Relaxed point defects in Li2MgSi2Te2Se4 (P1)

Each is one defect in a periodic cell, named by the atoms that it adds and removes. Nearby atoms may have rearranged, and its site needn't be the most stable one. Unless it was free, the lattice is the bulk crystal's, which may come from another functional.

Te in place of one Mg atom (Li10Mg4Se20Si10Te11, charge +3, atomic moments summing to 0.6 μB), loosely relaxed in r2SCAN:
55
Lattice="3.6854 -6.1786 6.7322 10.443 6.1583 0.0662 -10.6519 6.2052 6.6621" pbc="T T T"
Te 1.266 -2.014 2.338
Se 4.796 0.246 2.317
Se 8.132 6.495 2.329
Te 4.603 4.091 2.462
Se 8.034 2.175 2.671
Se 0.948 2.209 2.841
Si -1.335 2.049 3.201
Si 5.839 1.983 3.186
Li 9.052 4.389 3.385
Li 2.568 0.201 3.459
Li 5.874 6.394 3.493
Li 2.055 4.463 3.561
Se 10.047 3.304 5.724
Se -8.125 5.62 5.686
Te 2.171 -4.195 5.802
Te 5.636 1.93 5.774
Te -1.341 1.951 5.791
Te 2.018 8.039 5.754
Se 9.342 -0.35 5.936
Se 6.017 -2 6.041
Se 2.419 -0.121 5.992
Se -4.624 4.151 5.998
Se -1.208 5.931 5.992
Se 5.888 5.886 5.986
Se -1.29 10.347 6.019
Se 2.417 4.253 6.059
Si 0.872 10.183 6.503
Si 8.276 -2.163 6.641
Si 4.598 4.145 6.579
Si -2.464 4.161 6.571
Si 1.404 -1.926 6.74
Mg -5.686 1.913 6.734
Mg -2.398 8.095 6.764
Te 5.174 -4.338 6.878
Mg 8.25 1.744 6.948
Mg 1.348 2.074 6.906
Se -2.119 0.279 8.928
Se 4.915 0.252 9.005
Te -2.348 4.145 9.149
Se 1.171 6.481 9.142
Te 4.672 4.097 9.163
Te 1.307 -1.904 9.266
Se -5.964 2.175 9.326
Se 8.142 2.211 9.444
Se 1.086 2.201 9.456
Si 2.269 8.241 9.803
Li -4.442 0.213 9.91
Si -1.136 2.03 9.86
Si 5.92 1.998 9.883
Li -4.974 4.369 10.043
Li -1.16 6.448 10.111
Li -1.337 -1.751 10.229
Li 2.697 0.332 10.233
Li 2.091 4.398 10.231
Te -1.456 1.829 12.447

Te in place of one Mg atom (Li10Mg4Se20Si10Te11, charge +1, atomic moments summing to 0.6 μB), loosely relaxed in r2SCAN:
55
Lattice="3.6854 -6.1786 6.7322 10.443 6.1583 0.0662 -10.6519 6.2052 6.6621" pbc="T T T"
Se 4.82 0.228 2.338
Te 1.232 -2.104 2.384
Te 4.672 4.126 2.438
Se 8.226 6.387 2.353
Se 8.057 2.136 2.666
Se 1.029 2.169 2.847
Si -1.276 1.995 3.165
Si 5.854 1.978 3.18
Li 2.571 0.117 3.441
Li 9.088 4.314 3.516
Li 2.1 4.448 3.536
Li 5.945 6.391 3.498
Te 2.234 -4.263 5.753
Te -1.391 1.947 5.752
Te 5.646 1.944 5.775
Se -8.165 5.633 5.783
Te 1.991 7.964 5.779
Se 2.44 -0.282 5.941
Se -1.263 5.931 5.926
Se 9.542 -0.16 5.974
Se -4.655 4.149 5.983
Se 2.406 4.133 6.033
Se 9.447 4.156 6.038
Se 5.811 5.924 6.006
Se -1.273 10.288 6.001
Se 6.108 -1.709 6.062
Si 1.173 -2.042 6.524
Si -2.485 4.15 6.524
Si 0.895 10.15 6.526
Si 8.336 -1.932 6.593
Si 4.58 4.138 6.583
Mg -5.756 1.944 6.784
Mg 1.334 1.911 6.799
Mg 8.332 1.969 6.839
Mg -2.406 8.087 6.759
Te 5.458 -4.192 6.978
Se -2.157 0.237 9.025
Te 1.299 -2.055 9.119
Se 4.844 0.239 9.051
Te -2.346 4.123 9.109
Se 1.24 6.395 9.078
Te 4.703 4.095 9.166
Se 8.112 2.123 9.414
Se -5.971 2.178 9.373
Se 1.07 2.156 9.367
Si -1.145 2.007 9.836
Si 5.898 1.968 9.914
Si 2.25 8.171 9.886
Li -4.464 0.205 10.042
Li -4.951 4.376 10.128
Li -1.075 6.416 10.096
Li -1.314 -1.843 10.196
Li 2.574 0.224 10.161
Li 2.118 4.321 10.216
Te -1.435 2.002 12.432

Te in place of one Si atom (Li10Mg5Se20Si9Te11, charge +2), loosely relaxed in r2SCAN:
55
Lattice="3.6854 -6.1786 6.7322 10.443 6.1583 0.0662 -10.6519 6.2052 6.6621" pbc="T T T"
Se 8.148 6.344 2.227
Se 4.916 0.18 2.253
Te 1.292 -2.02 2.36
Se 1.19 2.207 2.489
Te 4.617 4.024 2.452
Se 8.1 2.147 2.652
Si 5.896 1.933 3.158
Li 2.637 0.215 3.343
Te -1.189 2.019 3.338
Li 5.829 6.329 3.445
Li 9.128 4.296 3.47
Li 2.051 4.412 3.536
Te 2.23 -4.226 5.695
Te 5.633 1.872 5.743
Te 1.941 8.07 5.732
Se -8.27 5.905 5.773
Se 2.371 -0.205 5.86
Se 5.763 5.88 5.942
Se 6.059 -2.004 6.049
Se -4.574 4.024 5.962
Se 2.367 4.112 6.032
Se 9.409 4.126 6.005
Se -1.173 5.653 5.988
Se -1.268 10.285 6.04
Se 9.515 -0.321 6.071
Si 1.162 -2.015 6.385
Te -1.54 1.538 6.534
Si 4.558 4.074 6.53
Si 0.924 10.301 6.501
Mg 4.971 -4.267 6.607
Si 8.223 -2.085 6.611
Mg 8.32 1.877 6.799
Si -2.496 4.014 6.789
Mg -2.227 7.966 6.763
Mg 4.617 8.043 6.778
Mg 1.392 1.926 6.969
Se -2.077 0.58 8.925
Te 1.255 -1.898 8.985
Se 4.854 0.228 9.03
Se 1.226 6.453 9.003
Te 4.725 4.099 9.111
Se -5.977 2.217 9.279
Te -2.364 4.321 9.339
Se 8.107 2.136 9.374
Se 1.198 2.256 9.53
Si 2.253 8.208 9.824
Si 5.889 1.977 9.879
Li -4.599 0.252 10.008
Si -1.004 2.3 10.012
Li -1.284 -1.888 10.152
Li -5.012 4.371 10.226
Li -0.963 6.556 10.247
Li 2.659 0.214 10.268
Li 2.183 4.494 10.271
Te -1.341 1.882 12.499

Li in place of one Se atom (Li11Mg5Se19Si10Te10, charge +1), relaxed in r2SCAN:
55
Lattice="3.6854 -6.1786 6.7322 10.443 6.1583 0.0662 -10.6519 6.2052 6.6621" pbc="T T T"
Se 8.23 6.373 2.424
Te 1.341 -2.02 2.463
Te 4.627 3.852 2.462
Se 8.121 2.074 2.708
Se 0.975 2.223 2.707
Si 5.862 1.588 3.013
Si -1.246 1.992 3.198
Li 5.863 6.237 3.392
Li 9.096 4.29 3.547
Li 2.075 4.37 3.579
Li 2.239 0.289 3.663
Te 5.582 1.851 5.698
Te 2.219 -4.223 5.806
Te -1.447 1.941 5.807
Te 2.041 8.18 5.802
Se -1.198 5.941 5.922
Se 5.811 5.877 5.939
Se 6.064 -2.001 6.042
Se -8.225 6.091 5.985
Se -1.134 10.43 6.037
Se 2.411 -0.256 6.064
Se 9.446 -0.21 6.131
Se -4.625 4.149 6.088
Se 2.382 4.181 6.074
Se 9.407 4.173 6.082
Si 4.581 4.079 6.51
Si 1.122 -2.033 6.598
Si -2.398 4.181 6.597
Si 1.025 10.382 6.605
Si 8.219 -2.005 6.669
Mg 1.29 1.966 6.822
Mg 8.241 1.965 6.835
Mg 4.877 -4.127 6.872
Mg 4.724 8.017 6.852
Mg -2.103 8.18 6.851
Li -5.901 6.081 7.215
Se 4.888 0.21 9.129
Se -2.194 0.26 9.128
Te 4.728 4.087 9.125
Se 1.273 6.451 9.098
Te 1.239 -2.072 9.188
Te -2.238 4.179 9.177
Se 8.125 2.115 9.431
Se -5.936 2.218 9.359
Se 1.086 2.155 9.397
Si -1.114 1.993 9.91
Si 5.913 1.982 9.911
Si 2.295 8.195 9.949
Li 2.577 0.184 10.128
Li -1.341 -1.851 10.246
Li -4.492 0.237 10.151
Li -4.788 4.297 10.23
Li 2.155 4.353 10.223
Li -0.97 6.464 10.273
Te -1.145 2.126 12.512

Li in place of one Se atom (Li11Mg5Se19Si10Te10, charge +3), relaxed in r2SCAN:
55
Lattice="3.6854 -6.1786 6.7322 10.443 6.1583 0.0662 -10.6519 6.2052 6.6621" pbc="T T T"
Mg 7.612 4.277 0.606
Te 1.219 -2.089 2.443
Se 4.841 0.18 2.354
Se 7.979 2.288 2.384
Te 4.534 4.029 2.361
Se 0.906 1.856 2.551
Se 7.948 6.167 2.561
Si -1.293 1.807 2.991
Si 5.847 1.976 3.107
Li 1.946 4.084 3.343
Li 5.618 6.333 3.499
Li 2.625 0.105 3.559
Li 9.069 4.183 3.65
Te -1.321 1.698 5.661
Te 5.643 1.891 5.724
Te 1.953 8.24 5.7
Te 2.191 -4.241 5.762
Se 5.945 -2.089 5.946
Se 2.405 4.023 5.872
Se 9.372 -0.332 5.988
Se 5.754 5.91 5.962
Se -7.938 5.965 5.963
Se 2.436 -0.276 6.116
Se -4.675 4.114 6.061
Se 9.387 4.16 6.11
Si 8.088 -2.172 6.508
Si 1.123 -2.053 6.55
Si 4.604 4.08 6.532
Si 1.075 10.498 6.592
Mg 4.956 -4.363 6.673
Si -2.762 3.371 6.739
Mg 1.311 1.907 6.834
Li 1.082 5.927 6.845
Mg 4.554 7.991 6.837
Mg 8.312 1.933 6.876
Se 5.08 0.12 9.007
Te -2.224 4.132 9.03
Se -2.189 0.315 9.07
Te 4.665 4.061 9.105
Te 1.188 -2.231 9.156
Li 2.655 0.081 9.17
Se -6.042 2.059 9.33
Se 1.091 6.323 9.262
Se 1.13 2.089 9.392
Se 8.112 2.218 9.434
Si 5.907 1.966 9.828
Si -1.071 1.994 9.946
Si 2.198 8.155 9.899
Li -4.96 4.298 10.084
Li -1.393 -1.766 10.214
Li -4.476 0.169 10.173
Li 2.135 4.229 10.198
Li -1.207 6.739 10.152
Te -1.05 2.089 12.52
Se 2.702 4.698 12.574

Li in place of one Se atom (Li11Mg5Se19Si10Te10, charge -1), relaxed in r2SCAN:
55
Lattice="3.6854 -6.1786 6.7322 10.443 6.1583 0.0662 -10.6519 6.2052 6.6621" pbc="T T T"
Se 8.405 6.138 2.082
Se 4.894 0.048 2.422
Si -0.58 1.665 2.443
Te 4.504 3.832 2.415
Te 11.617 4.009 2.414
Se 8.084 2.073 2.719
Li 6.135 6.177 3.08
Si 5.881 1.846 3.208
Li 2.546 0.13 3.295
Li 9.055 4.293 3.56
Li 3.333 5.527 4.252
Li 0.433 4.81 4.901
Te -0.964 2.266 5.003
Te 2.148 -4.316 5.579
Se 5.574 5.894 5.729
Se 2.456 -0.317 5.775
Te 5.764 1.829 5.845
Te 2.048 8.221 5.81
Se -4.558 4.097 5.944
Se -1.472 6.024 5.917
Se 2.524 3.783 5.954
Se 9.418 4.179 6.048
Se -8.361 6.036 5.975
Se 9.4 -0.337 6.103
Se 5.903 -2.093 6.192
Si 1.192 -2.078 6.401
Si 8.126 -2.152 6.539
Si 0.85 10.385 6.515
Si 4.662 4.009 6.558
Mg 1.111 1.672 6.673
Mg -5.668 2.005 6.723
Si -2.349 3.945 6.657
Mg 8.444 1.937 6.848
Mg -2.381 8.196 6.794
Mg 4.697 -4.271 6.983
Te 1.532 -2.355 8.88
Se 1.143 6.309 8.907
Se -2.207 0.192 9.032
Te 4.738 4.06 9.128
Se 0.939 2.127 9.214
Se -6.021 2.036 9.267
Se 4.938 0.029 9.448
Se 8.115 2.049 9.433
Te -2.518 4.159 9.382
Si -1.269 2.02 9.844
Si 2.188 8.056 9.757
Si 5.899 1.959 9.972
Li 2.069 4.251 10.007
Li 2.28 0.162 10.093
Li -1.082 -1.885 10.161
Li -4.438 0.204 10.189
Li -1.056 6.302 10.225
Li -5.065 4.167 10.348
Te -1.376 1.896 12.461
Se 2.425 4.115 12.526

Li in place of one Se atom (Li11Mg5Se19Si10Te10, charge +2, atomic moments summing to 0.5 μB), loosely relaxed in r2SCAN:
55
Lattice="3.6854 -6.1786 6.7322 10.443 6.1583 0.0662 -10.6519 6.2052 6.6621" pbc="T T T"
Mg 7.609 4.28 0.626
Te 1.204 -2.064 2.442
Se 4.857 0.176 2.38
Se 7.986 2.309 2.419
Te 4.534 4.035 2.368
Se 0.946 1.875 2.504
Se 7.962 6.21 2.509
Si -1.249 1.823 3.035
Si 5.849 1.984 3.116
Li 1.939 4.084 3.375
Li 5.659 6.356 3.503
Li 2.626 0.131 3.565
Li 9.042 4.248 3.676
Te -1.285 1.673 5.599
Te 5.634 1.919 5.738
Te 1.864 8.194 5.716
Te 2.22 -4.225 5.769
Se 5.976 -2.111 5.894
Se 2.379 4.041 5.902
Se -7.95 5.932 5.925
Se 9.371 -0.331 6.016
Se 5.714 5.943 5.968
Se 2.399 -0.26 6.134
Se -4.65 4.08 6.054
Se 9.389 4.073 6.124
Si 8.105 -2.188 6.505
Si 4.584 4.11 6.536
Mg 4.982 -4.37 6.649
Si 1.114 -2.069 6.597
Si 1.049 10.485 6.582
Mg 1.224 1.94 6.839
Mg 4.513 8.084 6.784
Mg 8.299 1.896 6.938
Li 0.906 5.866 6.885
Si -3.058 2.849 7.004
Li 2.711 0.044 8.829
Te -2.056 4.206 8.917
Se 5.144 0.117 8.983
Se -2.177 0.4 9.053
Te 4.674 4.07 9.11
Te 1.217 -2.217 9.186
Se -6.047 2.082 9.303
Se 1.085 6.36 9.286
Se 1.178 2.039 9.419
Se 8.111 2.259 9.486
Si 5.904 1.972 9.854
Si -1.045 2.087 9.939
Si 2.208 8.191 9.908
Li -4.775 4.292 10
Li -4.476 0.203 10.134
Li 2.129 4.223 10.169
Li -1.219 6.739 10.199
Li -1.367 -1.704 10.264
Te -1.023 2.089 12.521
Se 2.678 4.689 12.562

Li in place of one Se atom (Li11Mg5Se19Si10Te10, charge +4, atomic moments summing to 0.6 μB), relaxed in r2SCAN:
55
Lattice="3.6854 -6.1786 6.7322 10.443 6.1583 0.0662 -10.6519 6.2052 6.6621" pbc="T T T"
Mg 7.737 4.611 0.688
Se 7.932 2.378 2.209
Se 4.871 0.251 2.298
Te 4.461 4.071 2.393
Te 1.256 -2.071 2.451
Se 0.906 1.876 2.561
Se 7.944 6.2 2.698
Si -1.284 1.86 3.026
Si 5.851 2.069 3.078
Li 1.867 4.118 3.374
Li 5.578 6.352 3.544
Li 2.623 0.159 3.577
Li 9.122 4.18 3.644
Te -1.316 1.722 5.681
Te 5.673 1.885 5.674
Te 1.939 8.21 5.686
Te 2.208 -4.232 5.78
Se 6.005 -2.152 5.887
Se 2.407 4.026 5.887
Se -7.924 5.963 5.948
Se 9.429 -0.411 5.958
Se 5.78 5.882 5.984
Se 2.394 -0.257 6.141
Se -4.707 4.08 6.119
Se 9.381 4.097 6.105
Si 4.607 4.067 6.538
Si 8.112 -2.196 6.559
Si 1.109 -2.065 6.584
Si 1.118 10.473 6.595
Mg 4.955 -4.383 6.686
Si -2.779 3.364 6.773
Mg 1.286 1.946 6.875
Mg 8.342 1.871 6.907
Li 1.032 5.917 6.861
Mg 4.529 7.933 6.852
Li 2.714 0.047 8.884
Se 5.144 0.121 8.919
Se -2.2 0.25 9.077
Te 4.642 4.029 9.104
Te -2.216 4.1 9.064
Te 1.183 -2.197 9.19
Se -6.054 2.035 9.342
Se 1.05 6.331 9.28
Se 8.124 2.235 9.443
Se 1.132 2.027 9.456
Si 5.918 1.957 9.814
Si -1.079 1.935 9.924
Si 2.189 8.143 9.91
Li -4.969 4.297 10.008
Li -1.273 6.79 10.074
Li -4.511 0.136 10.16
Li 2.099 4.218 10.171
Li -1.383 -1.787 10.287
Te -1.104 1.956 12.527
Se 2.752 4.703 12.539

Li in place of one Te atom (Li11Mg5Se20Si10Te9, charge +1), loosely relaxed in r2SCAN:
55
Lattice="3.6854 -6.1786 6.7322 10.443 6.1583 0.0662 -10.6519 6.2052 6.6621" pbc="T T T"
Se 4.746 0.29 2.327
Te 4.669 4.164 2.326
Te 1.31 -2.012 2.417
Se 8.036 2.135 2.563
Se 0.837 2.475 2.909
Si 5.831 2.034 3.085
Li 2.416 0.439 3.414
Li 9.154 4.319 3.395
Li 5.842 6.465 3.444
Li 2.046 4.554 3.595
Si -1.277 2.596 3.825
Se -2.147 0.58 3.88
Te 5.668 2.038 5.713
Se -4.364 4.091 5.694
Te 2.054 8.246 5.718
Te 2.276 -4.335 5.783
Se 2.419 -0.408 5.804
Se 9.46 -0.348 5.783
Se -1.009 5.972 5.835
Se 9.51 3.892 5.933
Si -2.095 3.997 5.879
Se 5.562 6.035 5.927
Se 6.033 -2.003 5.969
Se -8.398 6.101 5.989
Se 2.37 3.888 6.143
Se -1.299 10.384 6.084
Li -2.261 -0.097 6.366
Si 1.23 -2.153 6.518
Si 8.213 -2.091 6.456
Si 4.516 4.182 6.604
Mg -2.366 8.064 6.622
Si 0.889 10.398 6.561
Mg 8.319 1.753 6.707
Mg -5.715 2.164 6.743
Mg 4.853 -4.073 7
Mg 2.569 1.576 7.372
Te -2.176 3.959 8.616
Se -2.195 0.2 8.947
Se 4.657 0.433 8.937
Se 1.286 6.46 8.985
Te 1.062 -1.985 9.069
Te 4.718 4.295 9.179
Se 7.992 2.083 9.263
Se -5.951 2.278 9.307
Se 1.158 2.118 9.488
Si -1.092 1.985 9.716
Si 5.799 2.131 9.852
Li -1.107 6.304 9.873
Si 2.283 8.197 9.884
Li -4.815 4.456 10.047
Li -1.469 -1.919 10.052
Li 2.474 0.135 10.181
Li -4.418 0.419 10.21
Li 2.056 4.408 10.267
Te -1.405 1.877 12.328

Li in place of one Te atom (Li11Mg5Se20Si10Te9, charge +3), loosely relaxed in r2SCAN:
55
Lattice="3.6854 -6.1786 6.7322 10.443 6.1583 0.0662 -10.6519 6.2052 6.6621" pbc="T T T"
Se 4.935 0.195 2.352
Se 8.036 6.654 2.395
Te 4.638 4.053 2.474
Te 1.489 -2.067 2.616
Se 0.891 2.272 2.67
Se 8.13 2.194 2.754
Si 5.919 1.959 3.191
Li 2.716 0.459 3.429
Si -1.043 1.643 3.532
Li 5.712 6.409 3.557
Li 2.118 4.322 3.662
Li 8.407 4.486 3.835
Si 1.036 -2.028 5.329
Te 2.15 -4.275 5.72
Te 5.716 1.979 5.802
Te 1.892 8.072 5.825
Se 2.286 -0.221 5.854
Se 6.066 -2.241 5.983
Se 9.458 -0.356 6.011
Te -1.455 1.795 5.999
Se -4.68 4.089 5.996
Se -1.254 5.823 6.023
Se 5.77 5.873 6.014
Se 2.364 4.101 6.107
Se -8.315 5.867 6.053
Se 9.411 4.181 6.165
Se -1.367 10.361 6.167
Si 8.249 -2.142 6.633
Si -2.544 4.1 6.629
Si 4.53 4.111 6.638
Si 0.804 10.286 6.565
Mg 4.824 -4.351 6.81
Li 4.665 -0.39 6.84
Mg 8.397 1.853 6.802
Mg -2.379 8.037 6.837
Mg 4.646 8.047 6.848
Mg 1.245 1.946 6.946
Se 1.186 6.393 8.969
Se -2.153 0.197 9.071
Te -2.378 4.077 9.204
Te 4.603 4.072 9.22
Se 4.773 0.137 9.307
Se -5.904 1.992 9.361
Se 8.022 2.128 9.374
Se 1.054 2.138 9.495
Si 2.341 7.999 9.898
Si -1.167 1.961 9.956
Si 5.828 1.999 9.95
Li -4.984 4.246 10.114
Li -1.07 6.37 10.142
Li -1.395 -1.859 10.247
Li -4.416 0.096 10.201
Li 2.483 0.269 10.35
Li 1.983 4.376 10.31
Te -1.405 1.841 12.532

Li in place of one Te atom (Li11Mg5Se20Si10Te9, charge -1), loosely relaxed in r2SCAN:
55
Lattice="3.6854 -6.1786 6.7322 10.443 6.1583 0.0662 -10.6519 6.2052 6.6621" pbc="T T T"
Se 4.846 0.225 2.326
Te 1.281 -1.984 2.38
Te 4.786 4.169 2.445
Se 1.17 2.223 2.49
Se 8.107 2.099 2.716
Se 8.391 6.476 2.656
Si 5.88 1.979 3.17
Li 2.539 0.35 3.368
Li 2.157 4.319 3.416
Si -0.958 2.092 3.518
Li 9.129 4.315 3.512
Li 6.068 6.564 3.48
Se -3.705 2.972 5.645
Te 2.238 -3.954 5.73
Se 1.817 0.152 5.822
Te 5.561 1.844 5.766
Se -1.33 5.887 5.815
Te 2.03 8.183 5.783
Se 5.575 5.841 5.925
Se 6.118 -1.985 6.002
Se 9.284 4.129 6.04
Se 2.297 4.214 5.962
Se -1.278 10.293 6.024
Se 9.49 -0.187 6.064
Li -2.385 0.388 6.352
Si 0.903 10.364 6.526
Si 8.278 -2.012 6.592
Si 1.034 -1.81 6.566
Mg 0.61 2.34 6.622
Si -1.715 3.744 6.611
Si 4.428 4.004 6.564
Mg 4.944 -4.176 6.739
Mg -5.729 1.944 6.796
Mg -2.283 8.021 6.808
Mg 8.246 1.925 6.875
Te 1.412 -2.019 9.045
Se -2.132 0.29 9.088
Se 4.921 0.252 9.084
Te 4.641 4.101 9.146
Te -2.36 4.208 9.142
Se 1.235 6.483 9.095
Se -5.967 2.248 9.322
Se 1.026 2.258 9.257
Se 8.123 2.255 9.432
Si 5.915 2.019 9.916
Si -1.137 2.136 9.895
Si 2.243 8.268 9.891
Li -4.498 0.242 10.012
Li 2.534 0.266 10.047
Li -4.895 4.409 10.168
Li 2.051 4.374 10.247
Li -1.043 6.392 10.217
Li -1.035 -1.811 10.281
Se -4.672 -0.186 12.512
Te -1.305 1.991 12.477

Li in place of one Te atom (Li11Mg5Se20Si10Te9, charge +2, atomic moments summing to 0.5 μB), loosely relaxed in r2SCAN:
55
Lattice="3.6854 -6.1786 6.7322 10.443 6.1583 0.0662 -10.6519 6.2052 6.6621" pbc="T T T"
Se 4.819 0.186 2.388
Se 8.096 6.562 2.428
Te 4.644 4.066 2.479
Te 1.186 -2.086 2.635
Se 8.064 2.113 2.72
Se 0.93 2.222 2.675
Si 5.857 1.937 3.19
Li 2.586 0.258 3.486
Si -1.012 1.615 3.526
Li 2.131 4.276 3.649
Li 5.799 6.36 3.599
Li 8.843 4.325 3.702
Si 1.083 -1.964 5.43
Te 2.153 -4.26 5.775
Te 5.758 2.029 5.796
Te 1.939 8.051 5.774
Se 6.056 -2.263 5.989
Se 9.439 -0.339 6.002
Se 2.331 -0.149 5.997
Te -1.438 1.822 5.99
Se -4.675 4.108 5.971
Se -1.251 5.84 5.985
Se -8.286 5.857 5.975
Se 2.383 4.15 6.104
Se 5.784 5.915 6.072
Se -1.303 10.337 6.091
Se 9.415 4.248 6.233
Si 8.236 -2.121 6.64
Si -2.539 4.12 6.598
Si 4.549 4.138 6.646
Si 0.878 10.25 6.602
Mg 4.834 -4.419 6.793
Li 4.728 -0.346 6.811
Mg 8.45 1.915 6.792
Mg -2.345 8.08 6.799
Mg 4.613 8.084 6.853
Mg 1.265 2.005 6.958
Se 1.163 6.37 8.996
Se -2.233 0.235 9.089
Te 4.632 4.023 9.215
Te -2.412 4.092 9.184
Se 4.805 0.094 9.274
Se -6.045 2.103 9.345
Se 8.074 2.067 9.367
Se 1.019 2.149 9.503
Si 5.876 1.942 9.937
Si 2.197 8.063 9.93
Si -1.204 1.978 9.96
Li -5.009 4.273 10.133
Li -1.086 6.348 10.131
Li -1.489 -1.851 10.227
Li -4.548 0.182 10.173
Li 2.507 0.283 10.302
Li 2.012 4.379 10.297
Te -1.392 1.877 12.542

Li in place of one Si atom (Li11Mg5Se20Si9Te10, charge -2, atomic moments summing to 0.6 μB), relaxed in r2SCAN:
55
Lattice="3.6854 -6.1786 6.7322 10.443 6.1583 0.0662 -10.6519 6.2052 6.6621" pbc="T T T"
Se 8.224 6.348 2.318
Te 1.263 -2.083 2.404
Se 4.858 0.168 2.442
Te 4.663 4.063 2.461
Se 1.049 2.069 2.608
Se 8.092 2.14 2.714
Si -1.158 1.881 3.214
Si 5.88 1.954 3.204
Li 2.552 0.181 3.481
Li 2.035 4.263 3.486
Li 5.977 6.353 3.472
Li 9.095 4.346 3.568
Te -1.389 1.863 5.674
Te 2.28 -4.224 5.75
Te 5.666 1.931 5.805
Se -1.147 6.319 5.808
Te 1.96 8.1 5.779
Se -4.797 4.22 5.885
Se -8.216 5.958 5.886
Se 2.421 -0.264 5.994
Se 9.472 -0.281 6.048
Se 2.392 4.099 6.008
Se 5.775 5.92 5.989
Se 6.071 -2.055 6.066
Se 9.468 4.067 6.078
Li -2.363 4.258 6.497
Si 0.953 10.361 6.531
Si 1.197 -2.051 6.601
Si 8.259 -2.105 6.585
Si 4.561 4.124 6.562
Mg 1.166 1.898 6.743
Mg -5.665 2.07 6.678
Mg 4.969 -4.27 6.786
Mg -2.267 8.295 6.765
Mg 8.36 1.887 6.861
Se 4.88 0.183 9.067
Se -2.152 0.253 9.069
Se 1.193 6.397 9.101
Te 1.318 -2.136 9.173
Te -2.326 4.111 9.194
Te 4.704 4.081 9.159
Se -5.977 2.143 9.296
Se 1.042 2.17 9.321
Se 8.101 2.1 9.422
Si 5.887 1.942 9.907
Si -1.177 2.062 9.894
Si 2.265 8.151 9.88
Li -4.433 0.22 10.088
Li 2.563 0.289 10.106
Li -1.343 -1.84 10.215
Li -4.82 4.287 10.194
Li 2.09 4.305 10.194
Li -1.126 6.314 10.186
Te -1.288 1.918 12.517
Se 2.474 4.356 12.734

Mg in place of one Se atom (Li10Mg6Se19Si10Te10, charge +2), loosely relaxed in r2SCAN:
55
Lattice="3.6854 -6.1786 6.7322 10.443 6.1583 0.0662 -10.6519 6.2052 6.6621" pbc="T T T"
Mg 7.571 4.264 0.721
Se 4.819 0.168 2.392
Te 4.569 4.049 2.38
Se 0.989 1.878 2.526
Se 7.967 2.243 2.477
Te 11.611 4.043 2.495
Se 8.064 6.16 2.62
Si -1.177 1.803 3.163
Si 5.816 1.958 3.15
Li 1.97 4.098 3.364
Li 2.579 0.073 3.515
Li 5.713 6.355 3.505
Li 9.041 4.147 3.734
Te 2.237 -4.353 5.671
Te -1.405 1.758 5.748
Te 5.573 1.965 5.782
Te 2.046 8.177 5.779
Se 5.966 -2.089 5.936
Se 2.302 3.99 5.94
Se -8.009 5.88 5.937
Se 2.518 -0.389 6.033
Se -4.235 4.35 5.951
Se 5.73 5.948 5.979
Se 9.371 -0.286 6.071
Se 9.458 4.124 6.157
Si -1.969 4.249 6.402
Si 8.11 -2.163 6.508
Si 1.212 -2.146 6.527
Si 4.54 4.166 6.591
Si 1.002 10.416 6.582
Mg 4.99 -4.372 6.669
Mg -5.495 2.159 6.684
Mg 0.493 5.748 6.723
Mg 1.242 1.701 6.779
Mg 8.283 1.964 6.927
Te -2.213 4.13 9.039
Te 1.237 -2.319 9.118
Se 4.906 0.123 9.121
Se -2.189 0.304 9.084
Se -6.025 2.074 9.235
Te 4.646 4.085 9.167
Se 1.034 6.311 9.191
Se 1.094 2.047 9.347
Se 8.058 2.208 9.494
Li 2.517 0.047 9.698
Si 2.22 8.155 9.805
Si 5.847 1.945 9.895
Si -1.118 2.033 9.929
Li -4.866 4.274 10.04
Li -4.455 0.196 10.148
Li 2.079 4.186 10.134
Li -1.296 6.514 10.186
Li -1.307 -1.723 10.26
Te -1.07 2.087 12.535
Se 2.606 4.403 12.559

Mg in place of one Se atom (Li10Mg6Se19Si10Te10, charge +4), loosely relaxed in r2SCAN:
55
Lattice="3.6854 -6.1786 6.7322 10.443 6.1583 0.0662 -10.6519 6.2052 6.6621" pbc="T T T"
Mg 7.613 4.37 0.64
Se 4.879 0.222 2.197
Te 4.518 4.055 2.322
Se 7.965 2.396 2.396
Se 0.965 1.86 2.473
Se 7.925 6.279 2.482
Te 11.554 4.041 2.562
Si -1.225 1.84 3.006
Si 5.83 1.999 3.054
Li 1.922 4.084 3.268
Li 2.655 0.05 3.434
Li 5.672 6.31 3.566
Li 8.875 4.341 3.808
Te -1.136 1.52 5.541
Te 5.589 1.834 5.691
Se 5.978 -2.155 5.788
Te 1.786 8.073 5.764
Te 2.239 -4.271 5.853
Se 2.4 4.018 5.874
Se -7.889 5.789 5.941
Se 2.524 -0.392 5.984
Se 9.363 -0.298 6.019
Se 5.785 5.837 6.022
Se -4.521 3.669 6.116
Se 9.411 4.033 6.249
Si 8.079 -2.145 6.458
Mg 5.057 -4.427 6.635
Si 1.183 -2.078 6.605
Si 4.635 4.017 6.57
Mg 1.427 1.762 6.708
Si 1.043 10.412 6.654
Mg 4.445 7.864 6.823
Mg 8.25 1.856 7.001
Si -2.72 2.787 7.01
Mg 0.897 5.662 7.162
Te -1.674 4.657 8.414
Se -2.608 1.213 8.8
Se 4.905 0.09 8.957
Te 4.674 4.02 9.147
Te 1.252 -2.175 9.207
Se 1.123 2.029 9.264
Se -6.082 2.11 9.312
Se 1.127 6.321 9.537
Se 8.021 2.135 9.564
Li -1.474 -1.728 9.842
Li 2.612 0.098 9.767
Si -1.006 2.567 9.782
Si 5.807 1.857 9.866
Li -4.806 4.359 9.867
Si 2.224 8.243 10.026
Li -4.746 0.193 10.265
Li 2.179 4.081 10.271
Li -1.153 7.111 10.401
Te -1.016 2.193 12.309
Se 2.712 4.688 12.592
